Relaxed crystal structures

PbCl2 (Pnma), relaxed in r2SCAN+rVV10:
{"group": "Pnma", "cell": {"a": 7.716, "b": 4.139, "c": 9.826}, "sites": [["Pb", "4c", 0.1866, 0.25, 0.1577], ["Cl", "4c", 0.0009, 0.25, 0.6883], ["Cl", "4c", 0.3331, 0.25, 0.4469]]}

PbCl2 (Pnma), relaxed in r2SCAN+rVV10:
{"group": "Pnma", "cell": {"a": 7.565, "b": 4.52, "c": 9.05}, "sites": [["Pb", "4c", 0.2618, 0.25, 0.0967], ["Cl", "4c", 0.8578, 0.25, 0.0753], ["Cl", "4c", 0.4792, 0.25, 0.8382]]}

CsPb2Cl9 (P63/mmc), relaxed in r2SCAN+rVV10:
{"group": "P6_3/mmc", "cell": {"a": 7.393, "c": 17.944}, "sites": [["Cs", "2b", 0, 0, 0.25], ["Pb", "4f", "1/3", "2/3", 0.1441], ["Cl", "6h", 0.4857, 0.9714, 0.25], ["Cl", "12k", 0.1624, 0.3248, 0.0848]]}

Tl2Pb3Cl12 (P-3), relaxed in r2SCAN+rVV10:
{"group": "P-3", "cell": {"a": 6.921, "c": 11.649}, "sites": [["Pb", "1a", 0, 0, 0], ["Pb", "2d", "1/3", "2/3", 0.297], ["Tl", "2d", "2/3", "1/3", 0.2623], ["Cl", "6g", 0.3675, 0.0064, 0.128], ["Cl", "6g", 0.7154, 0.0525, 0.382]]}

TlPb2Cl7 (P21/m), relaxed in r2SCAN+rVV10:
{"group": "P2_1/m", "cell": {"a": 7.832, "b": 4.084, "c": 17.377, "beta": 96.16}, "sites": [["Pb", "2e", 0.845, 0.25, 0.0929], ["Pb", "2e", 0.3686, 0.25, 0.1923], ["Tl", "2e", 0.7114, 0.75, 0.3749], ["Cl", "2e", 0.1742, 0.25, 0.0292], ["Cl", "2e", 0.529, 0.75, 0.1064], ["Cl", "2e", 0.0499, 0.75, 0.1771], ["Cl", "2e", 0.7212, 0.25, 0.2573], ["Cl", "2e", 0.3974, 0.75, 0.3195], ["Cl", "2e", 1.0154, 0.75, 0.393], ["Cl", "2e", 0.6428, 0.25, 0.4611]]}

TlPb2BrCl6 (P21/m), relaxed in r2SCAN+rVV10:
{"group": "P2_1/m", "cell": {"a": 7.827, "b": 4.103, "c": 17.97, "beta": 96.7}, "sites": [["Pb", "2e", 0.847, 0.25, 0.0897], ["Pb", "2e", 0.3725, 0.25, 0.1863], ["Tl", "2e", 0.7228, 0.75, 0.3633], ["Cl", "2e", 0.175, 0.25, 0.0281], ["Cl", "2e", 0.5315, 0.75, 0.1037], ["Cl", "2e", 0.0532, 0.75, 0.1703], ["Cl", "2e", 0.7266, 0.25, 0.2498], ["Cl", "2e", 0.4053, 0.75, 0.3087], ["Cl", "2e", 1.0288, 0.75, 0.3752], ["Br", "2e", 0.6561, 0.25, 0.4573]]}

TlPb2BrCl6 (P21/m), relaxed in r2SCAN+rVV10:
{"group": "P2_1/m", "cell": {"a": 7.893, "b": 4.097, "c": 17.561, "beta": 96.38}, "sites": [["Pb", "2e", 0.8479, 0.25, 0.0926], ["Pb", "2e", 0.3725, 0.25, 0.1879], ["Tl", "2e", 0.7089, 0.75, 0.3719], ["Cl", "2e", 0.1728, 0.25, 0.0285], ["Cl", "2e", 0.5295, 0.75, 0.1037], ["Cl", "2e", 0.0508, 0.75, 0.1749], ["Cl", "2e", 0.7206, 0.25, 0.2538], ["Cl", "2e", 0.399, 0.75, 0.3137], ["Br", "2e", 0.0263, 0.75, 0.3961], ["Cl", "2e", 0.6293, 0.25, 0.4554]]}

TlPb2BrCl6 (P21/c), relaxed in r2SCAN+rVV10:
{"group": "P2_1/c", "cell": {"a": 6.729, "b": 16.009, "c": 10.148, "beta": 90.28}, "sites": [["Tl", "4e", 0.129, 0.1166, 0.2153], ["Pb", "4e", 0.1989, 0.4224, 0.1529], ["Pb", "4e", 0.3416, 0.7726, 1.0207], ["Cl", "4e", 0.4981, 0.2915, 0.2053], ["Cl", "4e", -0.0029, 0.2657, 0.222], ["Cl", "4e", 0.4011, 0.1254, 0.4065], ["Cl", "4e", 0.9067, 0.0984, 0.4542], ["Cl", "4e", 0.2883, 0.1421, -0.0142], ["Cl", "4e", 0.7669, 0.0793, 0.1323], ["Br", "4e", 0.2142, 0.9565, 0.2186]]}

TlPb2BrCl6 (C2/m), relaxed in r2SCAN+rVV10:
{"group": "C2/m", "cell": {"a": 35.591, "b": 4.083, "c": 7.89, "beta": 99.17}, "sites": [["Pb", "4i", 0.796, 0, 0.8581], ["Pb", "4i", 0.8436, 0, 0.3935], ["Tl", "4i", 0.4354, 0, 0.7511], ["Cl", "4i", 0.7642, 0, 0.1763], ["Cl", "4i", 0.3017, 0, 0.5413], ["Cl", "4i", 0.3369, 0, 0.0711], ["Cl", "4i", 0.8763, 0, 0.7486], ["Cl", "4i", 0.4063, 0, 0.4344], ["Br", "4i", 0.4449, 0, 0.0717], ["Cl", "4i", 0.9771, 0, 0.6831]]}
